Relaxed structures: amorphous Be0.9Y0.1O1.05 on 4H-SiC

The learned potential PET-MAD made the insulator by melting and quenching. DFT then relaxed each cell, the stacks only partly.

A cell of the glass alone (Be59O68Y6), relaxed in r2SCAN:
133
Lattice="10.6408 -0.1041 0.2644 -0.1041 10.7835 -0.0651 0.2644 -0.0651 10.8669" pbc="T T T"
O 2.769 6.799 0.086
O 2.18 9.529 0.229
O 10.238 10.493 0.236
Be 7.567 1.057 0.324
O 6.186 2.031 0.307
O 4.885 10.383 0.295
O 3.42 1.384 0.36
Be 1.997 8.03 0.448
O 8.541 8.149 0.384
Be 0.653 9.59 0.475
O 10.268 3.737 0.59
Be 6.947 7.654 0.644
Be 3.282 10.532 0.684
O 6.571 6.103 0.793
O 1.185 1.895 0.926
Be 7.773 5.031 0.861
Be 0.865 3.383 0.997
O 8.774 1.676 1.091
O 1.91 4.643 1.208
O 0.477 8.117 1.155
Be 10.315 0.967 1.396
O 4.681 4.427 1.403
O 9.086 5.852 1.414
Be 9.366 7.395 1.538
Be 5.865 3.047 1.569
Be 2.621 1.57 1.802
Be 3.28 4.016 1.799
Be 9.796 4.59 1.761
O 6.448 8.474 1.938
O 7.069 4.037 2.061
Be 6.004 5.277 2.111
O 3.106 0.142 2.444
Be 1.157 5.293 2.525
Be 7.78 9.115 2.493
Y 5.368 10.67 2.613
Be 8.654 1.12 2.727
Be 0.863 8.051 2.736
O 7.561 10.622 2.681
O 10.166 0.55 2.831
O 2.957 2.841 2.778
O 5.524 2.195 2.861
O 8.896 8.08 2.976
O 10.598 4.289 3.081
Be 5.702 7.675 3.072
O 1.361 6.639 3.182
O 5.945 6.207 3.352
Be 7.071 3.201 3.495
Be 4.287 2.644 3.624
O 1.047 9.286 3.637
Be 2.217 10.467 3.68
O 8.196 2.18 3.823
O 4.785 8.695 3.793
Be 10.727 -0.071 4.085
Be 9.032 6.994 4.111
Be 9.75 4.463 4.423
O 8.609 5.551 4.428
O 1.313 0.831 4.524
Be 2.17 6.398 4.54
Be 6.847 5.573 4.554
O 6.512 4.034 4.701
O 5.645 0.214 4.891
O 2.676 4.998 4.862
Be 8.778 8.981 4.856
Be 5.732 9.42 4.928
O 4.152 2.96 5.135
Be 3.793 8.544 5.129
O 7.248 9.094 5.105
O 2.897 9.992 5.142
O 9.497 10.362 5.092
Y 1.699 2.959 5.154
Be 1.551 8.831 5.198
O 2.524 7.626 5.314
O 9.51 7.736 5.365
Y 7.747 0.884 5.492
Be 3.919 4.474 5.525
O 10.502 4.104 5.71
Be 5.67 3.369 5.801
Be 1.868 0.129 5.886
O 6.653 6.584 5.881
O 4.999 8.753 6.225
Be 6.625 8.152 6.284
O 0.716 9.636 6.515
Be 9.958 10.214 6.559
O 2.532 1.21 6.742
O 6.333 2.296 6.739
O 4.922 4.716 6.698
Y 4.534 0.172 6.759
Be 5.542 6.15 6.807
Y 8.905 6.23 6.81
O 9.093 2.408 7.031
Be 10.239 3.536 7.218
Be 7.674 2.981 7.477
O 1.215 3.187 7.5
O 0.277 7.085 7.526
O 9.033 -0.069 7.64
O 7.448 8.318 7.64
O 6.503 -0.082 7.678
Be 0.207 8.576 7.742
O 7.488 4.492 7.789
Be 7.64 9.852 7.833
Be 1.834 1.784 7.95
Be 5.981 4.7 8.131
Be 6.322 1.37 8.204
O 9.917 4.705 8.275
Be 0.434 5.815 8.313
Be 9.003 1.46 8.355
O 5.723 6.331 8.35
Be 1.811 3.913 8.759
Be 6.934 7.373 8.812
O 7.521 2.061 8.869
O 4.923 1.429 8.982
Be 8.516 4.857 9.065
O 1.707 0.915 9.212
O 8.321 6.486 9.163
O 9.936 8.808 9.235
Be 4.404 2.871 9.255
O 1.52 5.311 9.314
O 5.541 3.927 9.448
O 2.909 3.13 9.518
O 9.922 1.732 9.592
Be 0.284 0.754 9.677
Be 9.172 7.587 9.783
Be 6.954 3.033 9.988
O 6.337 8.043 10.189
Be 2.439 1.748 10.334
O 8.205 3.97 10.412
Y 5.061 5.997 10.446
Be 9.18 9.587 10.513
O 7.732 10.351 10.474
Be 5.139 1.054 10.592
Be 6.365 9.556 10.551
Be 2.108 5.527 10.714
Be 9.463 2.773 10.768

A cell of the glass alone (Be59O68Y6), relaxed in r2SCAN:
133
Lattice="10.6991 -0.2916 -0.0413 -0.2916 10.8264 -0.1751 -0.0413 -0.1751 10.7187" pbc="T T T"
Be 9.462 3.554 -0.006
Be 7.518 10.237 -0.027
O 9.059 10.036 0.062
O 0.291 3.625 0.27
Be 6.946 4.417 0.279
Be 1.039 5.155 0.523
O 4.786 9.412 0.461
O 6.756 2.792 0.625
Be 9.423 5.995 0.576
Be 9.956 8.51 0.577
O 8.558 4.58 0.779
Be 7.491 7.85 0.831
O 4.165 3.013 0.999
Be 0.02 0.107 1.141
O 2.54 5.048 1.147
O 8.881 7.413 1.144
Y 5.352 0.937 1.293
O 0.142 6.123 1.272
O 6.851 10.374 1.43
Be 2.915 3.64 1.58
O 5.993 5.017 1.599
O 3.179 0.442 1.735
Be 5.454 3.519 1.713
Y 2.837 9.066 1.737
O 0.235 9.59 1.703
O 10.297 1.087 1.852
Be 0.316 2.785 1.91
O 6.366 7.709 1.863
Be 5.763 9.224 1.876
Be 5.357 6.468 1.976
O 1.889 2.638 2.051
O 3.894 6.968 2.219
Be 2.715 6.026 2.387
Be 8.126 -0.088 2.743
Be 2.522 1.397 2.758
Y 7.948 3.71 2.751
Be 0.183 5.979 2.772
O 5.879 2.608 3
Be 10.126 9.428 2.96
O 4.81 9.76 2.954
O 8.591 9.541 3.095
O 10.137 3.091 3.187
O 8.074 1.343 3.389
Be 9.81 1.474 3.395
O 9.52 5.518 3.471
O 1.591 6.047 3.459
Y 8.414 7.434 3.782
Be 6.66 1.76 4.037
O 2.595 9.194 4.149
O 2.524 1.168 4.24
O -0.104 8.955 4.24
Be 4.208 9.531 4.314
Be 9.918 4.181 4.412
O 10.608 0.687 4.468
O 6.731 6.013 4.633
Be 1.265 8.4 4.696
Be 2.193 10.621 4.657
O 8.319 3.796 5.022
Be 1.726 5.814 5.069
Be 10.379 10.142 5.071
Be 1.25 1.5 5.228
Be 7.867 5.241 5.357
O 6.412 1.649 5.537
Be 6.085 7.121 5.534
O 0.278 4.871 5.623
O 1.146 7.278 5.74
O 7.296 8.147 5.748
O 4.719 10.031 5.682
O 3.02 5.375 5.805
O 1.167 10.632 5.791
O 8.955 6.267 5.917
O 9.251 9.928 6.116
Be 7.645 2.783 6.191
Be 10.491 6.04 6.201
O 4.77 7.489 6.225
Be 7.788 9.489 6.167
Be 6.013 0.338 6.353
O 1.33 2.486 6.45
Be 3.811 4.301 6.529
O 3.937 2.812 6.699
Be 0.483 3.705 6.668
Be 5.441 2.439 6.813
Be 3.74 6.427 6.817
Be 4.602 8.923 6.788
Be 8.171 7.214 6.854
O 8.769 1.977 6.989
O 6.561 3.594 7.078
O 7.362 -0.314 7.199
Be 8.981 0.454 7.197
Be 1.507 10.52 7.265
Be 2.614 2.271 7.429
Be 1.322 7.601 7.353
Be 9.877 9.427 7.569
O 4.54 5.142 7.693
O 5.491 1.049 7.771
O 0.076 6.688 7.793
O 2.722 7.12 7.905
O 0.814 9.26 7.886
Be 5.998 4.66 8.037
O 7.198 6.542 7.959
O 8.871 8.207 8.034
O 2.745 0.725 8.053
O 10.539 3.645 8.124
Be 9.317 2.626 8.245
O 4.284 9.38 8.282
O 9.859 0.028 8.417
Be 4.236 0.345 8.424
Be 6.689 0.318 8.445
Be -0.087 5.506 8.777
Be 7.54 7.838 8.776
Be 9.931 7.213 8.881
O 2.346 3.129 8.993
Be 7.771 5.569 9.041
Be 3.406 8.02 8.96
Be 0.971 3.752 9.356
O 6.608 4.724 9.546
O 9.235 5.805 9.542
Y 3.386 5.254 9.572
Be 1.03 9.263 9.586
O 8.739 2.509 9.66
O 1.191 5.311 9.689
Be 10.103 -0.262 9.83
O 4.428 7.099 9.826
O 7.139 0.37 9.91
Be 3.881 9.793 9.919
O 4.319 0.51 10.029
O 2.526 8.97 10.046
O -0.04 8.236 10.052
O 6.961 8.284 10.14
Be 7.496 1.856 10.254
O 0.848 0.02 10.425
Be 5.396 8.068 10.384
Y 2.448 1.459 10.46

A cell of the glass alone (Be59O68Y6), relaxed in r2SCAN:
133
Lattice="10.9211 0.0611 -0.2876 0.0611 10.5403 0.1874 -0.2876 0.1874 11.1631" pbc="T T T"
O 6.977 1.399 -0.149
O 4.271 2.068 0.098
O 6.114 3.924 0.096
O 2.184 8.532 0.201
Be 5.81 2.335 0.42
O 4.475 6.101 0.356
Be 7.826 0.236 0.692
Be 10.83 6.165 0.773
O 4.447 9.878 0.75
Be 2.007 3.622 1.084
O 1.267 2.256 1.174
Be 3.233 9.074 1.222
Be 1.367 8.153 1.538
Be 5.834 9.039 1.519
O 9.135 0.811 1.643
O 8.025 3.449 1.72
Be 6.403 3.883 1.691
O 9.707 5.674 1.684
O 1.208 6.609 1.707
Be 4.029 2.428 1.849
Be 4.757 6.344 1.913
O 3.236 3.815 2.022
O 6.987 10.053 1.983
Be 10.539 10.632 2.03
O 5.671 2.439 2.08
Be 1.779 1.436 2.336
O 5.083 7.874 2.279
O 0.009 9.001 2.263
Be 9.12 4.348 2.362
Be 8.84 2.239 2.549
O 3.27 1.28 2.582
O 5.691 5.077 2.55
O 2.553 8.815 2.592
Be 1.91 5.939 2.895
O 0.734 0.519 3.038
O 3.439 6.193 3.034
Be 8.11 10.461 2.99
O 10.042 3.264 3.082
Be 9.427 6.258 3.066
Be 6.229 1.522 3.214
Be 3.918 4.637 3.226
Be 10.078 8.557 3.176
Be 3.871 7.813 3.321
Be 1.334 9.527 3.307
O 7.785 1.403 3.594
Be 6.702 5.222 3.65
O 8.278 5.403 3.616
O 8.924 9.38 3.774
Be 3.802 0.825 3.923
O 10.256 7.216 3.95
Be 0.45 3.693 4.025
O 1.03 5.202 4.014
O 5.293 0.955 4.271
O 3.896 4.099 4.752
O 3.953 8.284 4.791
O 1.179 9.041 4.781
O 2.839 0.232 4.949
O 1.387 2.84 4.902
Be 0.452 6.249 4.959
Be 8.191 1.147 5.112
O 6.552 4.747 5.101
Be 8.094 5.029 5.133
Be 8.803 8.734 5.199
Be 2.711 9.18 5.215
Y 0.524 0.914 5.402
Be 2.602 3.636 5.523
Be 5.711 0.548 5.684
Be 5.107 4.455 5.656
O 9.423 1.743 5.75
Be 0.322 8.277 5.763
O 7.949 7.663 5.913
O 7.228 0.288 5.971
O 10.092 9.146 6.06
O 9.112 5.091 6.241
O 0.87 6.913 6.343
Be 4.287 8.298 6.258
Be 3.154 0.186 6.489
O 4.651 0.481 6.803
Be 6.709 7.355 6.751
Be 8.67 6.464 6.914
O 2.941 8.91 6.876
O 2.49 3.83 7.139
O 1.877 0.78 7.236
O 5.024 4.627 7.159
O 5.386 7.894 7.215
Be 2.267 7.539 7.428
Y 9.128 3.162 7.459
Be 9.61 8.808 7.469
Be 7.672 10.533 7.639
O 7.259 6.199 7.695
Be 1.132 4.205 7.816
Be 6.397 4.789 7.781
Be 1.833 2.193 7.931
Be 3.65 4.809 7.931
O 9.7 7.27 7.917
O 0.367 2.866 7.971
O 3.259 6.43 7.97
Be 0.317 6.774 7.951
Be 5.142 0.45 8.233
O 8.936 9.885 8.246
O 7.231 3.736 8.445
O 6.615 0.448 8.508
Be 4.544 7.229 8.456
O 0.7 5.41 8.63
O 1.237 7.941 8.599
Be 7.001 6.692 9.132
Y 1.948 9.874 9.31
O 8.83 1.652 9.411
O 2.255 2.072 9.441
O 5.59 6.326 9.531
Be 9.44 7.193 9.492
O 3.717 4.415 9.569
Be 9.466 10.623 9.582
O 4.279 10.722 9.629
O 9.764 4.095 9.699
O 3.963 8.182 9.693
Be 7.404 0.852 9.761
O 8.007 7.494 9.93
Be 3.285 3.025 10.044
Be -0.015 5.07 10.082
O 0.096 10.636 10.103
Y 0.205 2.259 10.308
Y 2.19 6.561 10.283
O 10.502 6.61 10.399
Be 4.672 9.384 10.429
Y 7.858 3.483 10.497
Be 4.817 5.095 10.52
Be 7.442 8.754 10.624
Be 5.012 7.324 10.657
O 8.179 10.101 10.777
Be 4.051 0.796 10.851
O 1.223 4.611 11.042
O 5.959 8.599 11.092

A cell of the glass alone (Be59O68Y6), relaxed in r2SCAN:
133
Lattice="10.5897 -0.0626 0.1399 -0.0626 10.8915 -0.1091 0.1399 -0.1091 11.038" pbc="T T T"
O 4.273 5.89 0.071
O 10.363 0.286 0.32
Be 0.668 5.714 0.325
Be 3.229 4.79 0.374
O 7.388 8.222 0.36
Y 3.159 10.558 0.529
Be 5.602 5.439 0.639
Be 4.898 2.603 0.672
O 10.426 6.93 0.728
O 4.353 8.755 0.698
O 1.222 9.517 0.864
O 4.731 1.165 1.149
O 10.187 2.719 1.051
O 8.837 4.707 1.248
O 1.879 5.314 1.226
Be 0.55 10.868 1.427
O 4.01 3.65 1.483
Y 8.586 0.764 1.602
Be 7.795 5.624 1.748
O 6.305 5.514 1.942
Be 7.304 8.209 1.936
O 1.778 0.968 2.01
Be 9.79 7.255 2.072
Be 1.354 8.523 2.051
Be 9.287 3.536 2.217
Be 4.155 8.44 2.175
Y 1.709 3.156 2.33
Be 5.094 0.442 2.394
O 2.663 7.777 2.422
Be 2.204 6.296 2.491
O 8.314 6.956 2.505
O 7.932 9.593 2.571
O 4.076 10.185 2.725
O 8.178 2.522 2.777
O 5.634 7.887 2.907
O 10.165 10.793 2.864
O 10.577 8.208 3.002
Be 4.402 3.838 3.141
Be 5.672 6.276 3.139
O 6.333 0.747 3.3
O 10.337 3.968 3.342
Be 6.829 2.341 3.406
Be 9.424 9.493 3.392
Be 6.897 10.203 3.481
Be 0.946 0.531 3.612
O 5.773 3.303 3.835
O 4.5 5.401 3.77
O 1.724 5.7 3.817
Be 3.272 10.705 3.92
O 3.072 3.449 4.036
Be 8.345 6.384 4.038
O 1.823 10.313 4.218
O 0.773 1.886 4.35
Be 0.245 5.246 4.259
Be 5.669 8.335 4.399
Be 3.042 5.128 4.5
O 6.942 5.943 4.477
Be 10.494 3.049 4.56
Be 5.825 4.656 4.614
O 9.747 6.326 4.633
Be 10.27 7.807 4.583
O 6.22 9.745 4.761
Be 5.706 0.471 4.92
O 9.137 9.007 4.88
O 4.112 0.633 5.143
Be 1.937 9.219 5.3
O 0.305 4.103 5.541
O 5.228 7.463 5.574
O 0.731 8.354 5.703
O 6.682 1.123 5.923
Be 6.307 6.374 5.923
Y 2.192 2.742 6.006
O 2.953 5.177 6.138
O 3.258 9.235 6.135
O 5.664 4.786 6.212
Be 9.921 9.192 6.24
Be 3.615 10.738 6.299
Be 4.585 8.495 6.467
Y 7.51 10.272 6.775
Be 4.248 4.742 6.898
O 9.63 10.584 6.908
Be 0.359 7.51 6.987
Be 10.29 3.81 7.102
Be 1.817 5.364 7.146
Be 10.286 1.108 7.237
O 1.272 1.16 7.263
O 9.508 2.467 7.433
O 7.065 6.554 7.427
O 9.48 7.876 7.37
Y 5.774 2.223 7.462
O 3.854 3.232 7.522
O 5.621 9.098 7.456
Be 6.315 5.093 7.717
O 4.011 0.324 7.807
O 1.055 6.489 7.835
O 1.223 4.075 7.882
O 9.434 4.945 7.902
Be 8.653 6.374 7.943
O 7.043 3.804 8.261
Be 6.516 8.016 8.29
Be 8.665 3.479 8.429
Be 5.213 10.366 8.385
O 4.771 5.253 8.457
Be 0.207 5.281 8.592
O 6.44 0.556 8.691
Be 1.436 1.007 8.776
Be 9.127 8.403 8.834
Be 3.168 10.359 8.752
Be 3.826 4.044 8.873
O 7.694 9.072 8.869
O 1.837 10.562 9.428
Be 1.462 3.624 9.502
O 8.748 6.834 9.538
O 5.788 7.476 9.579
O 4.329 9.761 9.574
O 1.073 2.125 9.731
Be 5.199 6.001 9.783
O 10.234 8.757 9.898
O 8.631 3.258 9.993
Be 7.12 3.759 9.979
O 2.931 3.922 10.054
O 0.352 4.751 10.139
Be 6.676 1.062 10.178
Be 7.332 6.873 10.332
Be 4.876 8.486 10.332
O 6.715 5.328 10.428
Be 7.548 9.412 10.44
Be 0.599 9.857 10.386
O 6.093 2.557 10.526
Be 9.864 7.416 10.528
Be 0.253 1.707 10.9
O 7.399 -0.016 11.04
Be 9.599 3.852 11.035

A cell of the glass alone (Be59O68Y6), relaxed in r2SCAN:
133
Lattice="11.1244 -0.1748 -0.1257 -0.1748 11.1769 0.1513 -0.1257 0.1513 11.1733" pbc="T T T"
Be 7.976 10.614 0.077
O 7.138 0.531 0.187
Be 1.237 2.558 0.286
Be 4.112 2.817 0.414
Be 3.562 7.593 0.375
O 10.081 5.356 0.476
O 1.996 7.549 0.49
O 10.685 9.602 0.58
Be 0.453 10.996 0.938
O 7.193 5.216 1.041
O 2.471 5.074 1.141
Be 1.614 6.339 1.388
O 8.182 9.738 1.351
O 4.397 7.314 1.61
Be 9.645 9.537 1.744
O 1.335 2.702 1.815
Y 5.051 5.263 1.833
O 4.052 3.163 2.021
Be 10.34 5.426 1.953
Be 2.409 3.794 2.108
O 1.22 0.042 2.22
Y 6.545 10.856 2.326
Be 7.821 5.055 2.41
Be 4.928 8.397 2.515
O 4.625 9.915 2.517
O 0.548 6.17 2.554
Be 1.087 1.533 2.727
O 9.254 4.946 2.968
O 10.174 9.634 3.159
Be 0.557 10.107 3.358
Be 3.799 2.868 3.57
O 6.828 5.161 3.626
O 5.94 7.912 3.589
O 6.057 0.906 3.849
O 2.535 4.032 3.791
Be 0.812 5.763 4.003
O 0.547 1.95 4.121
Be 7.304 8.313 4.085
O 3.085 1.605 4.24
O 4.49 5.866 4.249
O 7.648 9.796 4.256
Be 9.26 10.043 4.328
Y 3.614 10.716 4.272
Be 9.687 4.574 4.414
Be 3.053 5.384 4.377
Be 6.075 2.255 4.482
O 5.02 3.351 4.506
O 1.48 9.57 4.495
Be 1.878 2.694 4.634
Be 5.624 4.854 4.63
Be 7.894 5.845 4.595
Be 4.919 7.353 4.642
O 2.004 6.459 4.706
O 8.33 7.322 4.669
O 9.402 0.371 4.784
Be 10.721 1.128 4.906
O -0.008 4.847 4.936
Be 2.232 8.111 4.982
O 3.79 8.413 5.035
O 8.57 4.751 5.523
Y 7.206 0.13 5.685
O 6.814 2.427 5.846
O 10.046 9.287 5.785
Be 9.046 8.036 5.893
Be 0.638 9.334 6.003
O 1.738 3.211 6.198
Be 5.293 3.316 6.169
O 5.002 10.347 6.249
Be 7.495 3.847 6.334
O 5.967 4.778 6.285
Be 0.566 4.43 6.375
O 1.509 8.013 6.395
Be 9.702 10.834 6.41
O -0.004 0.98 6.535
Be 1.924 6.475 6.452
O 5.667 7.471 6.496
Be 4.523 8.676 6.451
O 3.413 5.985 6.955
Be 5.038 5.984 6.983
Be 0.627 2.385 7.116
Be 2.81 2.58 7.158
O 4.346 2.699 7.241
O 10.649 3.313 7.168
O 8.491 7.391 7.197
Be 1.197 0.38 7.314
O 0.77 5.737 7.256
O 1.231 10.135 7.298
Be 6.954 7.627 7.434
O 8.499 10.934 7.385
Be 4.218 10.455 7.587
Y 9.588 5.474 7.687
O 8.186 3.561 7.799
Be 1.848 8.742 7.753
O 3.65 9.021 7.842
Be 9.479 2.671 7.892
O 1.845 1.626 8.017
Be 5.081 1.648 8.16
O 4.306 0.373 8.416
Be 3.461 5.713 8.465
Be 8.958 0.194 8.669
O 5.055 5.819 8.756
O 9.663 1.559 8.911
O 6.419 1.772 8.891
Be 7.185 3.094 8.907
Be 1.134 6.235 8.899
O 6.684 7.908 8.935
O 1.418 7.861 8.99
Be 5.345 7.297 9.371
Be 3.484 8.997 9.422
O 2.393 5.406 9.455
O 10.859 5.686 9.47
Be 8.093 7.487 9.45
O 8.33 5.932 9.667
Be 5.395 4.701 9.851
Y 2.833 0.868 10.022
Be 10.684 1.8 10.034
O 6.749 4.017 10.012
O 8.688 10.485 10.032
O 4.256 7.941 10.217
O 9.382 7.982 10.151
O 2.444 9.84 10.22
Be 6.052 1.42 10.437
Be 9.739 6.475 10.397
Be 1.574 8.513 10.383
Be 10.727 4.641 10.629
Be 9.628 9.393 10.57
O -0.162 3.355 10.703
O 2.519 3.021 10.812
Be 2.784 4.657 10.785
Be 7.574 5.096 10.765
O 0.658 1.078 10.882
O 4.651 1.687 10.965
O 4.436 4.54 10.991

A cell of the glass alone (Be59O68Y6), relaxed in r2SCAN:
133
Lattice="11.0075 0.0328 0.0951 0.0328 10.9638 0.1646 0.0951 0.1646 10.7831" pbc="T T T"
Be 1.5 1.09 0.231
Be 4.611 8.039 0.22
Be 6.39 9.729 0.224
O 0.13 0.382 0.303
Be 2.301 9.512 0.385
Be 2.149 4.887 0.538
O 1.614 6.338 0.497
O 8.35 6.94 0.459
O 2.831 10.966 0.533
O 5.699 7.038 0.738
O 3.175 8.32 0.739
Be 8.425 10.136 0.67
O 7.91 4.229 0.759
Y 10.526 7.56 0.77
Be 4.573 4.641 1.311
Be 7.112 7.509 1.321
Be 9.819 3.763 1.367
Be 8.422 5.664 1.447
O 7.178 9.147 1.449
Be 10.247 0.677 1.643
Be 6.808 3.606 1.642
O 8.732 0.078 1.707
O 1.796 1.805 1.718
Be 2.261 7.413 1.715
Be 3.112 0.663 1.832
O 3.08 4.282 1.758
Be 8.258 1.55 1.908
O 9.616 2.315 2.025
O 9.925 5.25 1.983
O 6.855 2.11 2.057
O 0.993 8.189 2.189
O 4.186 1.723 2.306
O 5.737 4.491 2.346
Be 2.912 2.769 2.459
O 3.269 6.72 2.603
O 7.538 6.41 2.653
Be 1.271 0.793 2.821
Be 8.118 9.661 2.775
Be 5.591 1.68 2.853
O 9.192 8.535 2.911
Be 2.746 5.316 3.015
O 10.843 0.431 3.165
Be 10.777 5.61 3.239
Be 6.298 5.656 3.215
O 2.51 10.9 3.423
O 1.153 5.006 3.481
Be 10.026 1.797 3.58
Be 8.727 7.126 3.62
Y 0.105 8.937 3.925
O 2.544 2.797 4.122
O 10.265 6.708 4.134
O 7.416 10.247 4.061
Be 7.447 0.788 4.303
O 5.77 0.992 4.302
Be 1.057 3.575 4.446
O 8.619 1.698 4.495
O 10.714 2.886 4.464
O 3.284 5.329 4.54
Y 3.887 7.462 4.467
Be 5.971 10.337 4.498
O 5.758 6.015 4.687
Be 1.739 5.726 4.863
Y 3.413 0.909 4.954
O 8.2 6.721 5.13
O 1.736 7.357 5.059
O 4.904 9.471 5.108
Be 3.138 3.964 5.224
Be 9.397 2.831 5.254
Be 9.69 7.184 5.601
Be 6.817 6.697 5.708
O 1.528 4.293 5.837
Be 5.541 4.832 5.78
O 4.525 3.633 5.932
O 10.036 8.685 5.895
Be 8.601 5.416 6.205
O 8.954 3.801 6.361
Be 2.025 7.582 6.575
Be 5.103 8.837 6.603
O 2.08 0.737 6.715
O 6.947 5.201 6.712
O 9.748 6.268 6.901
O 6.331 7.653 6.87
O 3.753 7.984 6.855
Be 1.28 4.954 7.178
Be 4.864 3.206 7.383
Be 7.582 3.785 7.448
O 2.061 6.216 7.408
O 1.529 8.843 7.394
O 6.353 2.822 7.5
O 5.81 9.888 7.705
O 10.732 2.107 7.76
Be 9.907 3.443 7.796
Be 1.85 10.374 7.762
Be 1.168 1.395 7.924
Be 6.266 6.222 7.884
Be 3.531 6.622 7.933
Be 6.858 8.71 7.879
Y 10.33 8.784 7.947
O 4.794 5.692 7.989
Be 10.155 0.747 8.066
O 0.09 4.555 8.185
Be 2.969 8.657 8.24
O 8.885 10.962 8.173
Y 6.748 0.942 8.345
Be 10.278 5.933 8.265
O 3.922 3.41 8.585
O 0.411 10.793 8.585
O 8.543 3.631 8.73
O 3.176 10.132 8.744
O 8.067 8.618 8.794
Be 4.798 10.193 9.005
Be 4.537 4.697 9.144
O 4.82 0.807 9.168
O 7.03 6.296 9.242
O 3.302 7.499 9.226
O 10.06 6.966 9.341
O 2.071 1.665 9.356
Be 2.703 3.069 9.374
Be 8.52 10.016 9.405
Be 3.318 0.57 9.528
Be 8.32 7.188 9.637
Be 0.442 4.182 9.688
O 1.911 4.136 10.145
Be 8.794 4.003 10.185
O 5.323 9.374 10.247
Be 0.151 10.32 10.219
O 7.502 10.865 10.346
Be 6.052 6.127 10.44
Be 2.325 7.674 10.37
O 1.18 9.037 10.376
O 9.676 9.676 10.503
O 10.27 3.906 10.644
O 4.997 4.951 10.583
